Relaxed crystal structures

SnSi2N2 (Cmc21), relaxed in r2SCAN:
{"group": "Cmc2_1", "cell": {"a": 12.386, "b": 5.406, "c": 4.8}, "sites": [["Si", "8b", 0.1912, 0.1594, 0.2815], ["N", "8b", 0.2202, 0.126, 0.6329], ["Sn", "4a", 0, 0.3493, 0.2126]]}

Si4N5 (C2/m), relaxed in r2SCAN:
{"group": "C2/m", "cell": {"a": 22.128, "b": 2.904, "c": 7.658, "beta": 111.48}, "sites": [["Si", "4i", 0.3357, 0, 0.6385], ["Si", "4i", 0.3525, 0, 0.0346], ["Si", "4i", 0.2153, 0, 0.7385], ["Si", "4i", 0.9436, 0, 0.9162], ["N", "4i", 0.298, 0, 0.8008], ["N", "4i", 0.4186, 0, 0.7821], ["N", "4i", 0.3093, 0, 0.1812], ["N", "4i", 0.1818, 0, 0.4947], ["N", "4i", 0.8983, 0, 0.0642]]}

MgSi8N10 (C2/m), relaxed in r2SCAN:
{"group": "C2/m", "cell": {"a": 27.051, "b": 2.911, "c": 7.66, "beta": 120.45}, "sites": [["Mg", "2b", 0, 0.5, 0], ["Si", "4i", 0.3257, 0, 0.6829], ["Si", "4i", 0.3405, 0, 0.0892], ["Si", "4i", 0.2198, 0, 0.7212], ["Si", "4i", 0.9233, 0, 1.0292], ["N", "4i", 0.2929, 0, 0.827], ["N", "4i", 0.3989, 0, 0.869], ["N", "4i", 0.3019, 0, 0.2116], ["N", "4i", 0.1901, 0, 0.4601], ["N", "4i", 0.881, 0, 0.1448]]}

MgSi4N6 (P21/m), relaxed in r2SCAN:
{"group": "P2_1/m", "cell": {"a": 14.716, "b": 2.971, "c": 7.614, "beta": 112.69}, "sites": [["Mg", "2e", 0.4348, 0.25, 0.8664], ["Si", "2e", 0.13, 0.25, 0.6443], ["Si", "2e", 0.1556, 0.25, 0.0432], ["Si", "2e", 0.9475, 0.25, 0.7359], ["Si", "2e", 0.2958, 0.75, 0.9382], ["N", "2e", 0.0729, 0.25, 0.8048], ["N", "2e", 0.2551, 0.25, 0.7944], ["N", "2e", 0.0897, 0.25, 0.1875], ["N", "2e", 0.8962, 0.25, 0.4887], ["N", "2e", 0.224, 0.75, 0.0773], ["N", "2e", 0.4171, 0.75, 0.0218]]}

MgSi10N14 (P21/m), relaxed in r2SCAN:
{"group": "P2_1/m", "cell": {"a": 25.847, "b": 2.923, "c": 7.607, "beta": 105.19}, "sites": [["Mg", "2e", 0.4645, 0.75, 0.3653], ["Si", "2e", 0.0854, 0.25, 0.6453], ["Si", "2e", 0.0711, 0.25, 0.0217], ["Si", "2e", 0.9746, 0.25, 0.7002], ["Si", "2e", 0.178, 0.75, 0.088], ["Si", "2e", 0.1924, 0.75, 0.7134], ["Si", "2e", 0.2899, 0.75, 0.0335], ["Si", "2e", 0.348, 0.25, 0.3826], ["Si", "2e", 0.3356, 0.25, 0.7534], ["Si", "2e", 0.2368, 0.25, 0.434], ["Si", "2e", 0.4288, 0.75, 0.6815], ["N", "2e", 0.0434, 0.25, 0.7888], ["N", "2e", 0.1402, 0.25, 0.0556], ["N", "2e", 0.0452, 0.25, 0.4234], ["N", "2e", 0.9465, 0.25, 0.8837], ["N", "2e", 0.2208, 0.75, 0.9465], ["N", "2e", 0.1233, 0.75, 0.6768], ["N", "2e", 0.2171, 0.75, 0.3105], ["N", "2e", 0.3195, 0.75, 0.8533], ["N", "2e", 0.3049, 0.25, 0.5219], ["N", "2e", 0.3872, 0.75, 0.4261], ["N", "2e", 0.4029, 0.25, 0.7569], ["N", "2e", 0.4898, 0.75, 0.6639], ["N", "2e", 0.3103, 0.25, 0.1579], ["N", "2e", 0.2096, 0.25, 0.6193]]}

SnSi4N6 (P21/m), relaxed in r2SCAN:
{"group": "P2_1/m", "cell": {"a": 13.77, "b": 2.952, "c": 7.619, "beta": 101.35}, "sites": [["Sn", "2e", 0.4837, 0.75, 0.1889], ["Si", "2e", 0.1314, 0.25, 0.5942], ["Si", "2e", 0.1559, 0.25, 0.9818], ["Si", "2e", 0.9468, 0.25, 0.7558], ["Si", "2e", 0.2952, 0.75, 0.8176], ["N", "2e", 0.0729, 0.25, 0.7755], ["N", "2e", 0.2574, 0.25, 0.6973], ["N", "2e", 0.0902, 0.25, 0.1521], ["N", "2e", 0.8947, 0.25, 0.5288], ["N", "2e", 0.2248, 0.75, 0.9881], ["N", "2e", 0.4188, 0.75, 0.9005]]}

SnSi7N10 (P21/m), relaxed in r2SCAN:
{"group": "P2_1/m", "cell": {"a": 21.105, "b": 2.933, "c": 7.613, "beta": 107.98}, "sites": [["Sn", "2e", 0.4889, 0.75, 0.1856], ["Si", "2e", 0.2519, 0.25, 0.5116], ["Si", "2e", 0.2686, 0.25, 0.9076], ["Si", "2e", 0.1295, 0.25, 0.6372], ["Si", "2e", 0.3621, 0.75, 0.7729], ["Si", "2e", 0.075, 0.75, 0.2708], ["Si", "2e", 0.0575, 0.75, 0.8706], ["Si", "2e", 0.197, 0.75, 0.1427], ["N", "2e", 0.214, 0.25, 0.6826], ["N", "2e", 0.3367, 0.25, 0.6427], ["N", "2e", 0.222, 0.25, 0.0584], ["N", "2e", 0.0959, 0.25, 0.3986], ["N", "2e", 0.3155, 0.75, 0.9307], ["N", "2e", 0.4452, 0.75, 0.8831], ["N", "2e", 0.1112, 0.75, 0.0951], ["N", "2e", 0.9894, 0.75, 0.1691], ["N", "2e", 0.105, 0.75, 0.7219], ["N", "2e", 0.2333, 0.75, 0.3811]]}

SnSi10N14 (P21/m), relaxed in r2SCAN:
{"group": "P2_1/m", "cell": {"a": 26.803, "b": 2.925, "c": 7.61, "beta": 95.82}, "sites": [["Sn", "2e", 0.4917, 0.75, 0.6923], ["Si", "2e", 0.0665, 0.25, 0.5655], ["Si", "2e", 0.0799, 0.25, 0.9591], ["Si", "2e", 0.9762, 0.25, 0.7687], ["Si", "2e", 0.1799, 0.75, 0.0215], ["Si", "2e", 0.1665, 0.75, 0.6301], ["Si", "2e", 0.2714, 0.75, 0.8209], ["Si", "2e", 0.313, 0.25, 0.1576], ["Si", "2e", 0.3257, 0.25, 0.5442], ["Si", "2e", 0.2211, 0.25, 0.3554], ["Si", "2e", 0.3961, 0.75, 0.3544], ["N", "2e", 0.0405, 0.25, 0.7644], ["N", "2e", 0.1311, 0.25, 0.6167], ["N", "2e", 0.0424, 0.25, 0.132], ["N", "2e", 0.9499, 0.25, 0.5507], ["N", "2e", 0.2067, 0.75, 0.8236], ["N", "2e", 0.1153, 0.75, 0.9736], ["N", "2e", 0.2026, 0.75, 0.4546], ["N", "2e", 0.2989, 0.75, 0.0378], ["N", "2e", 0.2847, 0.25, 0.3512], ["N", "2e", 0.3769, 0.25, 0.2387], ["N", "2e", 0.2903, 0.25, 0.7217], ["N", "2e", 0.196, 0.25, 0.1366], ["N", "2e", 0.3611, 0.75, 0.5401], ["N", "2e", 0.4586, 0.75, 0.4158]]}

Si3N4 (C2/m), relaxed in r2SCAN:
{"group": "C2/m", "cell": {"a": 34.674, "b": 2.905, "c": 12.592, "beta": 94.37}, "sites": [["Si", "4i", 0.2557, 0, 0.1955], ["Si", "4i", 0.2047, 0, 0.3716], ["Si", "4i", 0.2901, 0, 0.4198], ["Si", "4i", 0.8229, 0, 0.103], ["Si", "4i", 0.8561, 0, 0.3233], ["Si", "4i", 0.9114, 0, 0.1572], ["Si", "4i", 0.4289, 0, 0.359], ["Si", "4i", 0.3167, 0, 0.8967], ["Si", "4i", 0.4066, 0, 0.9364], ["Si", "4i", 0.3666, 0, 0.7208], ["Si", "4i", 0.9372, 0, 0.752], ["Si", "4i", 0.4812, 0, 0.5817], ["N", "4i", 0.2085, 0, 0.14], ["N", "4i", 0.2505, 0, 0.3294], ["N", "4i", 0.3325, 0, 0.356], ["N", "4i", 0.2101, 0, 0.5076], ["N", "4i", 0.7794, 0, 0.1629], ["N", "4i", 0.863, 0, 0.1898], ["N", "4i", 0.9124, 0, 0.0156], ["N", "4i", 0.9032, 0, 0.3822], ["N", "4i", 0.432, 0, 0.2164], ["N", "4i", 0.3233, 0, 0.0316], ["N", "4i", 0.3631, 0, 0.8579], ["N", "4i", 0.3199, 0, 0.6657], ["N", "4i", 0.4395, 0, 0.8304], ["N", "4i", 0.8902, 0, 0.6896], ["N", "4i", 0.4703, 0, 0.4422], ["N", "4i", 0.9682, 0, 0.6489]]}

Si5N6 (P21/m), relaxed in r2SCAN:
{"group": "P2_1/m", "cell": {"a": 13.544, "b": 2.902, "c": 7.652, "beta": 102.27}, "sites": [["Si", "2e", 0.4904, 0.75, 0.1568], ["Si", "2e", 0.1336, 0.25, 0.5981], ["Si", "2e", 0.1593, 0.25, 0.9859], ["Si", "2e", 0.9459, 0.25, 0.7547], ["Si", "2e", 0.3003, 0.75, 0.8248], ["N", "2e", 0.0745, 0.25, 0.7776], ["N", "2e", 0.2627, 0.25, 0.7035], ["N", "2e", 0.0922, 0.25, 0.153], ["N", "2e", 0.8934, 0.25, 0.5269], ["N", "2e", 0.2305, 0.75, 0.9932], ["N", "2e", 0.4291, 0.75, 0.9062]]}

Si7N9 (P21/m), relaxed in r2SCAN:
{"group": "P2_1/m", "cell": {"a": 33.651, "b": 2.904, "c": 7.619, "beta": 101.44}, "sites": [["Si", "2e", 0.4963, 0.75, 0.658], ["Si", "2e", 0.046, 0.75, 0.249], ["Si", "2e", 0.035, 0.75, 0.8496], ["Si", "2e", 0.1188, 0.75, 0.0766], ["Si", "2e", 0.1536, 0.25, 0.4262], ["Si", "2e", 0.1644, 0.25, 0.8245], ["Si", "2e", 0.0807, 0.25, 0.5981], ["Si", "2e", 0.2454, 0.75, 0.922], ["Si", "2e", 0.2345, 0.75, 0.5263], ["Si", "2e", 0.3194, 0.75, 0.7535], ["Si", "2e", 0.353, 0.25, 0.1051], ["Si", "2e", 0.3635, 0.25, 0.4962], ["Si", "2e", 0.2789, 0.25, 0.2708], ["Si", "2e", 0.4198, 0.75, 0.33], ["N", "2e", 0.0667, 0.75, 0.0584], ["N", "2e", 0.9938, 0.75, 0.1786], ["N", "2e", 0.0656, 0.75, 0.6912], ["N", "2e", 0.1402, 0.75, 0.3036], ["N", "2e", 0.1327, 0.25, 0.6161], ["N", "2e", 0.2057, 0.25, 0.5003], ["N", "2e", 0.1339, 0.25, 0.9833], ["N", "2e", 0.0596, 0.25, 0.371], ["N", "2e", 0.2671, 0.75, 0.7337], ["N", "2e", 0.1932, 0.75, 0.8519], ["N", "2e", 0.2638, 0.75, 0.3639], ["N", "2e", 0.3416, 0.75, 0.98], ["N", "2e", 0.3302, 0.25, 0.2887], ["N", "2e", 0.4048, 0.25, 0.2085], ["N", "2e", 0.3348, 0.25, 0.6605], ["N", "2e", 0.2586, 0.25, 0.0434], ["N", "2e", 0.3921, 0.75, 0.5031], ["N", "2e", 0.4715, 0.75, 0.4082]]}
